Relaxed structures: Fm-3m NaF(100) on P63mc CdSe(10-10)

6 cells of NaF(100) on 2 of CdSe(10-10), with [001] along [1-210]; the film is strained by +3.4% and −4.8% in the plane and +0.6% along its normal. The learned potential PET-MAD placed the film on the substrate, for up to three pairs of terminations. DFT then relaxed up to 6 Å on each side of the interface, with the rest of the substrate held and the rest of the film rigid, and the same atoms of each slab alone.

The interface (24 Cd, 48 F, 48 Na and 24 Se atoms), relaxed in r2SCAN+rVV10:
144
Lattice="4.3285 0 0 0 14.0974 0 0 0 53.76" pbc="T T F"
Se 2.163 4.154 7.41
Se 2.163 11.203 7.41
Cd 2.167 6.536 8.246
Cd 2.167 13.584 8.246
Cd 0 3.524 8.758
Cd 0 10.572 8.758
Se 0.001 0.805 8.877
Se 0.001 7.853 8.877
Se 4.328 4.354 11.312
Se 4.328 11.402 11.312
Cd 0.001 7.003 11.397
Cd 0.001 14.052 11.397
Se 2.164 0.87 12.589
Cd 2.164 3.523 12.589
Se 2.164 7.919 12.589
Cd 2.164 10.571 12.589
Se 2.164 4.394 15.088
Cd 2.164 7.047 15.088
Se 2.164 11.443 15.088
Cd 2.164 14.096 15.088
Se 0 0.87 16.338
Cd 0 3.523 16.338
Se 0 7.919 16.338
Cd 0 10.571 16.338
Se 0 4.394 18.837
Cd 0 7.047 18.837
Se 0 11.443 18.837
Cd 0 14.096 18.837
Se 2.164 0.87 20.087
Cd 2.164 3.523 20.087
Se 2.164 7.919 20.087
Cd 2.164 10.571 20.087
Se 2.164 4.394 22.586
Cd 2.164 7.047 22.586
Se 2.164 11.443 22.586
Cd 2.164 14.096 22.586
Se 0 0.901 23.768
Se 0 7.95 23.768
Cd 0.005 3.553 23.859
Cd 4.323 10.602 23.859
Cd 4.324 0.036 26.244
Cd 0.008 7.084 26.243
Se 0.285 4.4 26.383
Se 4.049 11.448 26.383
Cd 2.5 3.254 27.348
Cd 1.835 10.303 27.348
Se 2.169 0.709 27.542
Se 2.163 7.758 27.542
F 3.062 3.72 29.646
F 1.278 10.769 29.646
Na 3.188 6.201 30.052
Na 1.153 13.25 30.053
Na 3.178 1.32 30.235
Na 0.918 3.758 30.229
Na 1.164 8.369 30.236
Na 3.422 10.807 30.228
F 0.996 1.494 30.437
F 1.016 6.021 30.352
F 3.345 8.542 30.436
F 3.325 13.07 30.352
F 1.03 3.757 32.541
F 3.312 10.806 32.54
Na 1.053 1.381 32.607
F 3.215 1.441 32.596
Na 3.193 3.757 32.598
Na 1.06 6.114 32.557
F 3.223 6.062 32.561
Na 3.289 8.428 32.606
F 1.127 8.49 32.596
Na 1.149 10.806 32.598
F 1.12 13.11 32.561
Na 3.283 13.163 32.557
F 1.076 1.404 34.89
Na 3.24 1.402 34.879
Na 1.067 3.756 34.865
F 3.232 3.753 34.879
F 1.079 6.102 34.874
Na 3.243 6.101 34.864
Na 1.103 8.451 34.879
F 3.267 8.452 34.89
F 1.111 10.802 34.879
Na 3.276 10.805 34.865
Na 1.1 13.149 34.864
F 3.264 13.151 34.874
Na 1.089 1.404 37.173
F 3.254 1.404 37.173
F 1.089 3.753 37.173
Na 3.254 3.753 37.173
Na 1.089 6.103 37.173
F 3.254 6.103 37.173
F 1.089 8.452 37.173
Na 3.254 8.452 37.173
Na 1.089 10.802 37.173
F 3.254 10.802 37.173
F 1.089 13.151 37.173
Na 3.254 13.151 37.173
F 1.089 1.404 39.46
Na 3.254 1.404 39.46
Na 1.089 3.753 39.46
F 3.254 3.753 39.46
F 1.089 6.103 39.46
Na 3.254 6.103 39.46
Na 1.089 8.452 39.46
F 3.254 8.452 39.46
F 1.089 10.802 39.46
Na 3.254 10.802 39.46
Na 1.089 13.151 39.46
F 3.254 13.151 39.46
Na 1.089 1.404 41.746
F 3.254 1.404 41.746
F 1.089 3.753 41.746
Na 3.254 3.753 41.746
Na 1.089 6.103 41.746
F 3.254 6.103 41.746
F 1.089 8.452 41.746
Na 3.254 8.452 41.746
Na 1.089 10.802 41.746
F 3.254 10.802 41.746
F 1.089 13.151 41.746
Na 3.254 13.151 41.746
F 1.096 1.405 44.042
Na 3.258 1.409 44.048
Na 1.094 3.759 44.048
F 3.26 3.755 44.042
F 1.096 6.104 44.042
Na 3.258 6.109 44.048
Na 1.094 8.458 44.048
F 3.26 8.454 44.042
F 1.096 10.803 44.042
Na 3.258 10.808 44.048
Na 1.094 13.157 44.048
F 3.26 13.153 44.042
Na 1.089 1.403 46.33
Na 3.253 3.753 46.33
Na 1.089 6.103 46.33
Na 3.253 8.452 46.33
Na 1.089 10.802 46.33
Na 3.253 13.151 46.33
F 3.254 1.402 46.367
F 1.09 3.752 46.367
F 3.254 6.102 46.367
F 1.09 8.451 46.367
F 3.254 10.801 46.367
F 1.09 13.15 46.367

The strained slab of Fm-3m NaF(100) alone (48 F and 48 Na atoms), relaxed in r2SCAN+rVV10:
96
Lattice="4.3285 0 0 0 14.0974 0 0 0 30.24" pbc="T T F"
F 1.091 1.404 7.079
Na 3.256 1.405 7.092
Na 1.092 3.754 7.096
F 3.256 3.754 7.077
F 1.091 6.103 7.079
Na 3.255 6.104 7.093
Na 1.09 8.455 7.096
F 3.255 8.454 7.077
F 1.092 10.803 7.08
Na 3.257 10.804 7.094
Na 1.091 13.152 7.097
F 3.256 13.153 7.077
Na 1.09 1.404 9.384
F 3.254 1.404 9.386
F 1.091 3.754 9.388
Na 3.255 3.754 9.383
Na 1.091 6.101 9.385
F 3.255 6.104 9.387
F 1.09 8.453 9.388
Na 3.254 8.452 9.381
Na 1.09 10.802 9.386
F 3.255 10.803 9.387
F 1.091 13.152 9.388
Na 3.255 13.153 9.382
F 1.09 1.406 11.686
Na 3.254 1.406 11.685
Na 1.091 3.755 11.688
F 3.255 3.756 11.686
F 1.09 6.105 11.687
Na 3.254 6.106 11.686
Na 1.09 8.454 11.687
F 3.255 8.454 11.686
F 1.091 10.803 11.687
Na 3.256 10.803 11.685
Na 1.091 13.153 11.688
F 3.255 13.153 11.686
Na 1.091 1.406 13.985
F 3.256 1.406 13.985
F 1.091 3.755 13.985
Na 3.256 3.755 13.985
Na 1.091 6.105 13.985
F 3.256 6.105 13.985
F 1.091 8.454 13.985
Na 3.256 8.454 13.985
Na 1.091 10.804 13.985
F 3.256 10.804 13.985
F 1.091 13.154 13.985
Na 3.256 13.154 13.985
F 1.091 1.406 16.272
Na 3.256 1.406 16.272
Na 1.091 3.755 16.272
F 3.256 3.755 16.272
F 1.091 6.105 16.272
Na 3.256 6.105 16.272
Na 1.091 8.454 16.272
F 3.256 8.454 16.272
F 1.091 10.804 16.272
Na 3.256 10.804 16.272
Na 1.091 13.154 16.272
F 3.256 13.154 16.272
Na 1.091 1.406 18.558
F 3.256 1.406 18.558
F 1.091 3.755 18.558
Na 3.256 3.755 18.558
Na 1.091 6.105 18.558
F 3.256 6.105 18.558
F 1.091 8.454 18.558
Na 3.256 8.454 18.558
Na 1.091 10.804 18.558
F 3.256 10.804 18.558
F 1.091 13.154 18.558
Na 3.256 13.154 18.558
F 1.098 1.407 20.854
Na 3.26 1.412 20.86
Na 1.096 3.761 20.86
F 3.262 3.757 20.854
F 1.098 6.106 20.854
Na 3.26 6.111 20.86
Na 1.096 8.46 20.86
F 3.262 8.456 20.854
F 1.098 10.806 20.854
Na 3.26 10.81 20.86
Na 1.096 13.159 20.86
F 3.262 13.155 20.854
Na 1.091 1.406 23.142
Na 3.255 3.755 23.142
Na 1.091 6.105 23.142
Na 3.255 8.454 23.142
Na 1.091 10.804 23.142
Na 3.255 13.153 23.142
F 3.256 1.405 23.179
F 1.092 3.754 23.179
F 3.256 6.104 23.179
F 1.092 8.453 23.179
F 3.256 10.803 23.179
F 1.092 13.152 23.179
